Na2ZnSiTe4 (I-4)

This crystal was derived from Ag2ZnSiTe4 (I-4; itself a constructed crystal) by replacing Ag by Na.

r2SCAN: meta-GGA DFT (our DFT code), gave the structure
G0W0@r2SCAN: many-body GW (VASP), at the r2SCAN geometry
PBEsol: plane-wave DFT (our DFT code), relaxed for itself

Computing times, on virtual CPUs of a shared AMD EPYC server
Method | k-points | One run
r2SCAN (our DFT code) | 6×6×6 | 81 s on 1 CPU
PBEsol (our DFT code) | 6×6×6 | 53 s on 1 CPU
r2SCAN+rVV10 (our DFT code) | 6×6×6 | 50 s on 1 CPU
MS0 (VASP) | 6×6×6 | not given
HSE06 (VASP) | 3×3×3 | not given
G0W0@r2SCAN (VASP) | 3×3×3 | not given
evGW0@r2SCAN (VASP) | 2×2×2 | not given
One run is the wall time to compute the 8-atom cell from scratch, at fixed geometry with those k-points, plus any analysis of its bands, orbitals and charges, which differs between methods. Semilocal runs correct the energies, forces and stresses of HSE06 (VASP) for a coarse k-mesh, and a single run's time leaves them out.

The cell's proportions changed by 40% as it relaxed. The G0W0@r2SCAN k-mesh misses a band edge, which was reached by a step of 0.18 eV along the r2SCAN bands. Spin-orbit coupling is left out of the properties listed below, though the crystal holds Te.

Method | Band gap (eV) | Formation energy (eV/atom) | Volume per atom (Å³) | Mean static permittivity
r2SCAN | 1.99 | −0.622 | 32.86 | n/a
G0W0@r2SCAN | 2.86 | n/a | n/a | n/a
PBEsol | 1.53 | −0.455 | 31.79 | 11.3

In r2SCAN the gap is indirect; the valence edge is mainly Te p; the conduction edge is mainly Te p and Si s. The self-consistent evGW0@r2SCAN in the program VASP gives a band gap of 2.92 eV.

At 0 K, r2SCAN finds no imaginary vibration at the zone centre, though PBEsol finds almost no stiffness against one strain.

The crystal is tetragonal (I-4). Its primitive cell in JSON:
{"lattice_angstrom": [[-3.5802, 3.5802, 5.1266], [3.5802, -3.5802, 5.1266], [3.5802, 3.5802, -5.1266]], "species": ["Si", "Zn", "Na", "Na", "Te", "Te", "Te", "Te"], "fractional": [[0.75, 0.25, 0.5], [0.5, 0.5, 0.0], [0.0, 0.0, 0.0], [0.25, 0.75, 0.5], [0.4343, 0.887, 0.0781], [0.113, 0.1911, 0.5472], [0.8089, 0.3562, 0.9219], [0.6438, 0.5657, 0.4528]]}